Relaxed structures: In0.5Ga0.5As/Al0.5625Ga0.4375As0.5625Sb0.4375 on In0.25Al0.75As(001)

Each layer is strained to the substrate's lattice, and an alloy is one quasirandom cell.

Bulk Al0.5625Ga0.4375As0.5625Sb0.4375, strained in its (001) plane (9 Al, 9 As, 7 Ga and 7 Sb atoms), relaxed in r2SCAN+rVV10:
32
Lattice="8.1614 0 0 0 8.1614 0 0 0 11.9127" pbc="T T T"
Ga 0.081 0.013 0.622
Al 0.113 4.07 0.627
Ga 3.985 0.115 0.715
Ga 3.968 3.975 0.744
As 2.003 0.041 2.164
Sb 6.143 0.041 2.18
As 1.998 4.046 2.174
Sb 6.147 4.039 2.178
Al 2.03 6.113 3.511
Ga 1.956 2.056 3.633
Al 6.11 6.121 3.735
Ga 6.234 2.04 3.831
As 0.071 2.067 5.225
Sb 4.04 2.06 5.236
Sb 0.061 6.103 5.24
Sb 4.003 6.094 5.249
Al 0.113 0.122 6.69
Ga 3.963 0.003 6.803
Al 0.025 3.966 6.786
Al 4.068 4.071 6.915
As 1.997 0.036 8.246
Sb 6.144 0.027 8.231
As 2.004 4.046 8.253
As 6.165 4.035 8.251
Al 1.937 6.123 9.585
Ga 2.035 2.04 9.689
Al 6.245 6.019 9.705
Al 6.119 2.123 9.807
As 0.043 2.051 11.136
As 4.03 2.062 11.142
As 0.06 6.109 11.147
Sb 4.045 6.11 11.151

A superlattice of the two layers (12 Al, 36 As, 24 Ga, 12 In and 12 Sb atoms), relaxed in r2SCAN:
96
Lattice="8.1614 0 0 0 8.1614 0 0 0 35.7563" pbc="T T T"
In 8.157 0.058 0.738
Ga 0.006 4.03 0.658
Ga 4.066 4.089 0.737
Ga 4.073 8.154 0.77
As 2.018 4.058 2.069
As 6.132 4.137 2.092
As 2.136 0.017 2.211
As 6.016 8.081 2.24
Ga 6.096 6.066 3.637
In 6.079 2.076 3.712
In 2.054 6.073 3.709
In 2.084 2.086 3.753
As 8.032 6.111 5.115
As 4.2 6.003 5.204
As 8.152 2.031 5.259
As 4.094 2.146 5.383
Ga 4.127 4.129 6.779
In 8.12 4.118 6.78
In 4.121 8.105 6.77
In 8.11 8.108 6.784
As 2.148 4.189 8.205
As 6.015 4.086 8.324
As 2.039 8.047 8.323
As 6.11 0.001 8.442
In 2.077 2.074 9.746
Ga 2.081 6.078 9.742
Ga 6.086 6.087 9.745
Ga 6.078 2.08 9.758
As 8.156 6.008 11.058
As 8.049 2.155 11.177
As 4.092 6.113 11.182
As 4.189 2.041 11.296
Ga 4.124 4.116 12.625
Ga 8.109 4.128 12.607
Ga 4.133 8.119 12.62
In 8.11 8.12 12.581
As 2.033 4.096 13.904
As 2.131 8.152 13.976
As 6.118 4.199 14.088
As 6.031 8.043 14.158
In 2.055 2.062 15.507
In 2.074 6.104 15.548
In 6.106 2.055 15.592
Ga 6.089 6.107 15.653
As 0.038 2.035 17.13
As 8.112 6.124 17.065
As 4.041 2.058 17.165
As 4.13 6.11 17.153
Ga 4.005 0.022 18.523
Al 0.074 4.091 18.452
Ga 4.019 4.071 18.549
Ga 0.068 8.148 18.48
As 2.011 4.083 19.941
As 2.019 0.005 19.972
Sb 6.137 0.021 20.024
Sb 6.152 4.061 20.035
Al 2.029 6.104 21.332
Ga 1.984 2.067 21.393
Ga 6.226 2.036 21.645
Al 6.117 6.126 21.592
As 0.091 2.072 22.995
Sb 4.035 2.062 23.039
Sb 0.074 6.104 23.065
Sb 3.995 6.089 23.069
Al 0.12 0.137 24.477
Ga 3.955 0.006 24.602
Al 0.031 3.957 24.576
Al 4.067 4.067 24.72
As 1.991 0.04 26.035
Sb 6.149 0.031 26.011
As 2.002 4.043 26.044
As 6.171 4.033 26.036
Al 1.937 6.125 27.362
Ga 2.03 2.039 27.469
Al 6.254 6.02 27.482
Al 6.124 2.124 27.584
As 0.045 2.057 28.912
As 4.029 2.058 28.898
As 0.067 6.108 28.924
Sb 4.046 6.117 28.916
Ga 0.08 0.018 30.3
Al 0.125 4.071 30.315
Ga 3.984 0.125 30.39
Ga 3.953 3.97 30.398
As 2.002 0.056 31.837
Sb 6.143 0.056 31.848
Sb 6.129 4.04 31.811
As 2.013 4.037 31.865
Al 2.052 6.129 33.163
Ga 1.958 2.046 33.347
Al 6.08 6.112 33.358
Ga 6.236 2.068 33.481
Sb 0.041 6.062 34.813
Sb 4.076 2.031 34.923
As 0.037 2.113 34.895
Sb 4.012 6.135 34.906
